Relaxed crystal structures

TeO2 (P41212), relaxed in r2SCAN+rVV10:
{"group": "P4_12_12", "cell": {"a": 5.938, "c": 12.664}, "sites": [["Te", "8b", 0.0413, 0.8327, 0.1017], ["O", "8b", 0.838, 0.0973, 0.0474], ["O", "8b", 0.249, 0.5342, 0.0921]]}

TeO2 (P212121), relaxed in r2SCAN+rVV10:
{"group": "P2_12_12_1", "cell": {"a": 5.041, "b": 5.514, "c": 13.462}, "sites": [["Te", "4a", 0.7787, 0.7515, 0.1925], ["Te", "4a", 0.6996, 0.0335, -0.019], ["O", "4a", 0.5339, -0.0477, 0.1053], ["O", "4a", 0.9899, 0.7895, 0.0762], ["O", "4a", 0.119, 0.526, 0.2357], ["O", "4a", 0.3629, 0.1853, -0.0552]]}

PoO(TeO3) (Pca21), relaxed in r2SCAN+rVV10:
{"group": "Pca2_1", "cell": {"a": 5.864, "b": 5.659, "c": 10.852}, "sites": [["Te", "4a", 0.3824, 0.7645, 0.122], ["Po", "4a", 0.6501, 0.7481, 0.8601], ["O", "4a", 0.1539, 0.3782, 0.0419], ["O", "4a", 0.0628, 0.9955, 0.1972], ["O", "4a", 0.8473, 0.0877, 0.9628], ["O", "4a", 0.9401, 0.5281, 0.8105]]}

TeSeO4 (Pca21), relaxed in r2SCAN+rVV10:
{"group": "Pca2_1", "cell": {"a": 5.705, "b": 5.56, "c": 11.085}, "sites": [["Se", "4a", 0.4182, 0.7879, 0.116], ["Te", "4a", 0.6307, 0.7261, 0.873], ["O", "4a", 0.1614, 0.379, 0.0397], ["O", "4a", 0.0754, -0.0035, 0.1808], ["O", "4a", 0.8525, 0.1012, 0.9718], ["O", "4a", 0.9174, 0.5217, 0.8279]]}

PoO(TeO3) (P21/c), relaxed in r2SCAN+rVV10:
{"group": "P2_1/c", "cell": {"a": 10.449, "b": 5.698, "c": 6.008, "beta": 90.58}, "sites": [["Te", "4e", 0.137, -0.0217, 0.3833], ["Po", "4e", 0.6398, 0.5198, 0.6441], ["O", "4e", 0.0467, 0.6309, 0.1437], ["O", "4e", 0.2103, 0.2597, 0.0355], ["O", "4e", 0.5468, 0.861, 0.847], ["O", "4e", 0.7092, 0.2751, 0.9715]]}

TeO2 (Pbca), relaxed in r2SCAN+rVV10:
{"group": "Pbca", "cell": {"a": 5.542, "b": 6.542, "c": 10.237}, "sites": [["Te", "8c", 0.0165, 0.102, 0.1395], ["O", "8c", 0.1335, 0.6344, 0.5461], ["O", "8c", 0.2391, 0.5334, 0.7943]]}

PoO(TeO3) (P212121), relaxed in r2SCAN+rVV10:
{"group": "P2_12_12_1", "cell": {"a": 11.311, "b": 5.412, "c": 5.913}, "sites": [["Te", "4a", 0.1324, 0.0361, 0.3537], ["Po", "4a", 0.88, 0.008, 0.6469], ["O", "4a", 0.0246, 0.666, 0.1396], ["O", "4a", 0.1784, 0.2295, 0.0905], ["O", "4a", 0.9577, 0.3439, 0.8256], ["O", "4a", 0.8047, 0.7805, 0.9461]]}

Po4O4(SeO3)(TeO3)3 (P1), relaxed in r2SCAN+rVV10:
{"group": "P1", "cell": {"a": 5.891, "b": 5.664, "c": 10.727, "alpha": 90.39, "beta": 90.4, "gamma": 90.42}, "sites": [["Se", "1a", 0.4094, 0.7799, 0.1111], ["Te", "1a", 0.6184, 0.234, 0.6202], ["Te", "1a", 0.8895, 0.2392, 0.1249], ["Te", "1a", 0.1176, 0.762, 0.6212], ["Po", "1a", 0.6566, 0.7549, 0.856], ["Po", "1a", 0.3456, 0.2522, 0.3556], ["Po", "1a", 0.1526, 0.2571, 0.8624], ["Po", "1a", 0.8474, 0.7471, 0.3566], ["O", "1a", 0.1595, 0.3796, 0.0469], ["O", "1a", 0.8459, 0.6198, 0.5419], ["O", "1a", 0.648, 0.635, 0.0467], ["O", "1a", 0.3447, 0.3706, 0.5425], ["O", "1a", 0.0534, 0.9975, 0.203], ["O", "1a", 0.9419, 0.0016, 0.6997], ["O", "1a", 0.5547, 0.9963, 0.1905], ["O", "1a", 0.4451, 0.9929, 0.7006], ["O", "1a", 0.8559, 0.0885, 0.9611], ["O", "1a", 0.1493, 0.9105, 0.4618], ["O", "1a", 0.3573, 0.9134, 0.9671], ["O", "1a", 0.649, 0.0811, 0.4606], ["O", "1a", 0.9437, 0.5297, 0.8132], ["O", "1a", 0.0564, 0.4689, 0.3079], ["O", "1a", 0.4443, 0.4776, 0.8099], ["O", "1a", 0.558, 0.5232, 0.3105]]}

PoO(TeO3) (Ima2), relaxed in r2SCAN+rVV10:
{"group": "Ima2", "cell": {"a": 7.1, "b": 13.152, "c": 4.111}, "sites": [["Po", "4b", 0.25, 0.1356, 0], ["Te", "4b", 0.25, 0.6319, 0.174], ["O", "4b", 0.25, 0.0068, 0.5944], ["O", "4b", 0.25, 0.2007, 0.5349], ["O", "8c", 0.061, 0.6357, 0.4989]]}

PoO(TeO3) (Pnma), relaxed in r2SCAN+rVV10:
{"group": "Pnma", "cell": {"a": 4.053, "b": 7.119, "c": 13.12}, "sites": [["Po", "4c", -0.079, 0.25, 0.1353], ["Te", "4c", 0.3941, 0.25, 0.8691], ["O", "4c", 0.4489, 0.25, 0.0091], ["O", "4c", 0.4294, 0.25, 0.2012], ["O", "8d", 0.0657, 0.0605, 0.863]]}

PoO(TeO3) (C2/c), relaxed in r2SCAN+rVV10:
{"group": "C2/c", "cell": {"a": 14.841, "b": 4.073, "c": 14.218, "beta": 117.71}, "sites": [["Po", "8f", 0.3649, 0.5228, 0.0578], ["Te", "8f", 0.3673, 0.8369, 0.313], ["O", "8f", 0.5055, 0.9295, 0.3814], ["O", "8f", 0.2997, 0.9977, 0.0153], ["O", "8f", 0.3665, 0.522, 0.2145], ["O", "8f", 0.3651, 0.4942, 0.4023]]}
